Relaxed structures: LaSi on GaP(110)

The contact is strained to fit the semiconductor's face, in one or more orientations, and the learned potential PET-MAD chose the terminations. DFT then relaxed each cell, with the semiconductor's middle held.

A periodic cell with two interfaces (Ga53La28P56Si24), relaxed in r2SCAN:
161
Lattice="7.7075 0 0 0 10.9 0 1.9054 3.573 42.7401" pbc="T T T"
Ga 1.927 2.725 0
Ga 5.781 2.725 0
P 0 4.088 0
P 3.854 4.088 0
Ga 1.927 8.175 0
Ga 5.781 8.175 0
P 0 9.537 0
P 3.854 9.537 0
P 1.927 1.362 1.927
P 5.781 1.362 1.927
Ga 3.854 5.45 1.927
Ga 7.707 5.45 1.927
P 1.927 6.812 1.927
P 5.781 6.812 1.927
Ga 3.854 10.9 1.927
Ga 7.707 10.9 1.927
Ga 1.927 2.725 3.854
Ga 5.781 2.725 3.854
P 3.854 4.088 3.854
P 7.707 4.088 3.854
Ga 1.927 8.175 3.854
Ga 5.781 8.175 3.854
P 3.854 9.537 3.854
P 7.707 9.537 3.854
P 1.923 1.359 5.774
P 5.777 1.358 5.787
Ga 3.837 5.468 5.761
Ga 7.717 5.468 5.761
P 1.923 6.846 5.835
P 5.777 6.814 5.761
Ga 3.846 10.904 5.76
Ga 7.708 10.904 5.76
Ga 1.92 2.728 7.687
Ga 5.774 2.725 7.718
P 3.845 4.069 7.659
P 7.703 4.069 7.659
Ga 5.774 8.218 7.656
P 3.837 9.561 7.684
P 7.712 9.561 7.684
Ga 1.921 8.167 7.848
Ga 3.754 5.465 9.523
Ga 7.79 5.465 9.524
P 5.772 6.738 9.485
Ga 3.832 10.969 9.563
Ga 7.712 10.968 9.564
P 5.772 1.437 9.718
P 1.918 1.455 9.687
P 1.918 6.878 9.848
Ga 5.769 8.303 11.198
P 3.768 9.446 11.346
P 7.77 9.446 11.347
P 3.844 4.264 11.544
P 7.697 4.263 11.544
Ga 1.916 2.884 11.658
Ga 5.77 2.89 11.682
La 3.704 6.921 12.809
La 7.833 6.92 12.809
La 1.915 10.919 12.861
La 5.769 10.926 12.851
La 3.839 3.189 14.325
La 7.697 3.189 14.325
Si 5.768 5.68 14.894
Si 1.914 5.682 14.979
Si 3.837 10.859 15.298
Si 7.699 10.858 15.297
Si 1.914 12.175 16.018
Si 5.768 12.165 16.006
Si 3.861 6.133 16.323
Si 7.674 6.133 16.323
La 1.914 8.627 16.424
La 5.767 8.64 16.413
La 5.767 4.022 17.65
La 1.913 4.031 17.664
La 3.845 11.519 18.402
La 7.689 11.519 18.402
La 3.845 6.878 19.428
La 7.688 6.878 19.428
Si 1.913 9.392 19.701
Si 5.766 9.393 19.67
Si 3.845 3.508 20.08
Si 7.688 3.507 20.08
Si 1.913 4.836 20.816
Si 5.766 4.841 20.833
Si 3.839 9.748 21.218
Si 7.693 9.748 21.218
La 1.913 12.294 21.388
La 5.766 12.301 21.42
La 1.912 7.672 22.599
La 5.766 7.716 22.597
La 3.829 4.306 23.239
La 7.703 4.306 23.239
Si 1.912 2.147 24.363
La 3.795 10.509 24.435
La 7.736 10.509 24.435
Si 5.766 2.138 24.468
Si 3.866 7.066 25.044
Si 7.666 7.066 25.044
Si 3.77 2.549 25.84
Si 7.761 2.548 25.84
Si 1.912 8.281 25.863
Si 5.766 8.432 25.858
La 5.765 4.894 26.645
La 1.912 5.086 26.594
La 5.766 11.51 27.335
La 3.921 7.88 28.331
La 7.611 7.88 28.331
La 1.913 13.006 28.499
P 3.784 4.93 28.973
P 7.746 4.93 28.973
Ga 5.765 3.381 29.186
P 3.846 10.773 29.262
P 7.685 10.773 29.261
Ga 1.912 9.627 29.531
P 5.764 7.625 30.927
Ga 3.868 6.157 31.067
Ga 7.66 6.157 31.067
P 1.911 7.658 31.075
P 1.91 13.206 31.318
P 5.764 13.209 31.296
Ga 3.835 11.858 31.355
Ga 7.693 11.858 31.355
Ga 5.764 8.928 32.949
P 3.826 4.975 33.11
P 7.701 4.975 33.11
Ga 1.91 9.001 33.068
P 3.859 10.33 33.118
P 7.668 10.33 33.117
Ga 1.91 3.621 33.195
Ga 5.763 3.643 33.184
Ga 3.838 6.333 35.031
Ga 7.686 6.332 35.032
P 1.908 7.677 35.029
P 5.762 7.678 34.988
Ga 3.843 11.724 35.037
Ga 7.681 11.724 35.036
P 1.908 13.09 35.06
P 5.762 13.107 35.054
P 3.833 4.94 36.95
P 7.689 4.94 36.95
Ga 5.761 9.018 36.94
Ga 1.907 3.571 36.966
Ga 5.761 3.576 36.968
Ga 1.907 9.03 36.959
P 3.838 10.381 36.971
P 7.684 10.382 36.971
Ga 3.832 6.298 38.886
Ga 7.686 6.298 38.886
P 1.905 7.66 38.886
P 5.759 7.66 38.886
Ga 3.832 11.748 38.886
Ga 7.686 11.748 38.886
P 1.905 13.11 38.886
P 5.759 13.11 38.886
Ga 1.905 3.573 40.813
Ga 5.759 3.573 40.813
P 3.832 4.935 40.813
P 7.686 4.935 40.813
Ga 1.905 9.023 40.813
Ga 5.759 9.023 40.813
P 3.832 10.385 40.813
P 7.686 10.385 40.813

A periodic cell with two interfaces (Ga62La34P63Si31), relaxed in r2SCAN:
190
Lattice="-7.7075 5.45 0 -3.8537 -10.9 0 -1.9265 -3.3087 40.9081" pbc="T T T"
Ga -5.781 -8.175 0
P -7.707 -6.813 0
P -3.854 -6.812 0
Ga -9.634 -2.725 0
Ga -5.781 -2.725 0
Ga -1.927 -2.725 0
P -7.707 -1.363 0
P -3.854 -1.363 0
Ga -5.781 2.725 0
P -7.707 4.088 0
P -5.781 -9.538 1.927
Ga -7.707 -5.45 1.927
Ga -11.561 -5.45 1.927
Ga -3.854 -5.45 1.927
P -9.634 -4.088 1.927
P -5.781 -4.088 1.927
P -1.927 -4.088 1.927
Ga -7.707 0 1.927
Ga -3.854 0 1.927
P -5.781 1.362 1.927
Ga -5.781 -8.175 3.854
P -7.707 -6.812 3.854
P -3.854 -6.812 3.854
Ga -9.634 -2.725 3.854
Ga -5.781 -2.725 3.854
Ga -1.927 -2.725 3.854
P -7.707 -1.363 3.854
P -3.854 -1.363 3.854
Ga -5.781 2.725 3.854
P -7.707 4.088 3.854
Ga -3.847 0.039 5.729
P -5.76 -9.541 5.77
Ga -11.546 -5.478 5.799
Ga -7.726 -5.462 5.772
Ga -3.864 -5.44 5.787
P -9.631 -4.088 5.78
P -5.808 -4.076 5.799
P -1.938 -4.083 5.784
Ga -7.719 0.009 5.786
P -5.786 1.357 5.787
P -3.864 -1.343 7.599
Ga -5.774 -8.194 7.712
P -7.727 -6.854 7.677
P -3.822 -6.861 7.673
Ga -1.974 -2.755 7.737
Ga -9.562 -2.729 7.711
Ga -5.846 -2.586 7.654
P -7.693 4.014 7.715
P -7.753 -1.217 7.78
Ga -5.777 2.651 7.769
P -5.816 -4.169 9.427
Ga -11.413 -5.368 9.502
Ga -7.805 -5.432 9.541
P -5.698 -9.575 9.594
Ga -3.868 -5.522 9.583
Ga -3.742 -0.102 9.563
P -9.582 -3.918 9.72
P -2.112 -3.913 9.809
P -5.732 1.28 9.809
Ga -7.918 -0.145 10.015
Ga -3.322 -2.159 11.019
P -7.269 -6.838 11.351
P -5.436 -3.441 11.447
P -11.118 -6.544 11.556
Ga -9.321 -8.105 11.695
Ga -4.996 -6.187 11.85
La -9.775 -2.038 12.2
La -6.055 -9.493 12.422
La -5.907 -0.402 12.417
Si -6.965 -3.073 13.01
Si -10.838 -4.893 13.056
P -3.032 -1.369 13.221
La -8.006 -5.822 13.916
La -4.084 -3.948 14.056
La -8.036 3.236 14.055
Si -8.883 -8.861 14.227
Si -8.807 0.254 14.219
Si -4.899 -6.967 14.251
Si -2.777 -6.533 15.431
Si -6.662 -8.294 15.518
Si -6.678 0.713 15.502
La -11.331 -4.041 15.703
La -7.483 -2.262 15.674
La -3.646 -0.385 15.738
La -9.454 -7.664 17.124
Si -4.744 -11.981 17.248
La -5.601 -5.866 17.152
La -9.44 1.355 17.169
Si -8.571 -4.689 17.322
Si -4.717 -2.898 17.27
La -6.089 -9.355 18.568
Si -10.742 -5.137 18.637
La -9.898 -2.108 18.637
La -6.066 -0.315 18.633
Si -6.899 -3.324 18.654
Si -3.033 -1.512 18.652
Si -8.815 -8.753 20.17
Si -4.986 -6.945 20.202
Si -8.816 0.301 20.227
La -7.992 3.315 20.224
La -7.985 -5.726 20.268
La -4.135 -3.941 20.27
Si -6.671 -8.334 21.573
Si -2.8 -6.514 21.616
La -11.384 -4.03 21.639
La -3.692 -0.424 21.649
Si -6.638 0.743 21.596
La -7.49 -2.219 21.726
La -9.453 -7.654 23.118
Si -4.704 -11.992 23.169
La -9.333 1.276 23.245
La -5.589 -5.901 23.254
Si -8.573 -4.615 23.359
Si -4.775 -2.954 23.356
Si -2.971 -1.707 24.368
Si -10.742 -5.103 24.533
La -6.081 -9.571 24.845
Si -6.969 -3.249 24.773
La -10.039 -2.103 24.887
La -5.862 -0.344 24.993
Si -8.701 -8.447 25.805
Si -5.255 -6.922 26.042
La -11.891 -7.465 26.176
Si -8.702 0.444 26.268
La -8.169 -5.609 26.386
La -4.033 -4.054 26.496
P -3.341 -1.113 26.499
Si -6.867 -8.111 27.555
Si -9.882 -0.857 27.795
Ga -9.516 -8.312 28.03
La -7.377 -2.369 28.186
La -3.954 -8.614 28.401
Ga -11.086 -6.329 28.985
La -6.544 -11.227 29.144
P -9.225 -4.682 29.197
P -5.588 -4.563 29.241
La -8.065 1.056 29.263
P -9.187 -10.174 29.427
Ga -7.322 -6.249 29.404
Ga -3.388 -5.364 29.755
Ga -5.696 -8.862 31.082
P -11.625 -7.498 31.144
P -7.702 -1.746 31.118
P -3.765 -7.319 31.175
Ga -9.5 -3.257 31.225
Ga -9.528 -8.789 31.341
Ga -5.832 -3.224 31.256
P -3.952 -1.846 31.302
P -7.6 -7.43 31.381
Ga -2.333 -3.463 31.383
Ga -11.581 -6.079 33.121
P -9.64 -4.681 33.123
Ga -7.686 -11.457 33.24
P -5.744 -10.106 33.153
Ga -3.859 -6.054 33.218
Ga -7.692 -6.011 33.224
P -5.78 -4.649 33.163
Ga -7.687 -0.579 33.192
P -9.621 -10.112 33.27
P -9.636 0.751 33.307
Ga -5.777 -8.785 35.11
P -11.551 -7.377 35.107
P -7.696 -7.393 35.135
P -3.864 -7.415 35.13
Ga -9.644 -3.334 35.094
Ga -5.768 -3.311 35.118
P -7.71 -1.964 35.107
P -3.845 -1.94 35.143
Ga -9.634 -8.735 35.16
Ga -1.915 -3.282 35.169
Ga -7.707 -11.484 37.054
P -9.634 -10.121 37.054
P -5.78 -10.121 37.054
Ga -11.561 -6.034 37.054
Ga -7.707 -6.034 37.054
Ga -3.853 -6.034 37.054
P -9.634 -4.671 37.054
P -5.78 -4.671 37.054
Ga -7.707 -0.584 37.054
P -9.634 0.779 37.054
Ga -9.634 -8.759 38.981
Ga -5.78 -8.759 38.981
P -11.561 -7.396 38.981
P -7.707 -7.396 38.981
P -3.853 -7.396 38.981
Ga -9.634 -3.309 38.981
Ga -5.78 -3.309 38.981
Ga -1.926 -3.309 38.981
P -7.707 -1.946 38.981
P -3.853 -1.946 38.981
